Relaxed structures from a DFT study of gaseous AlHF2; name: difluorohydridoaluminium

They can include metastable forms and fragments. An ion may have rearranged or come apart. Learned potentials proposed many of the starting structures.

The cation of AlHF2 (1 Al, 2 F and 1 H atoms, charge +1, doublet), relaxed in ωB97X-D3(BJ):
4
pbc="F F F"
Al -0.037 -0.26 0.316
H 0.154 1.061 -1.293
F 1.518 -0.466 0.627
F -1.634 -0.336 0.35

The anion of AlHF2 (1 Al, 2 F and 1 H atoms, charge -1, doublet), relaxed in ωB97X-D3(BJ):
4
pbc="F F F"
Al -0.056 -0.392 0.189
H 0.463 -0.655 -1.339
F 1.115 0.55 1.017
F -1.522 0.498 0.133
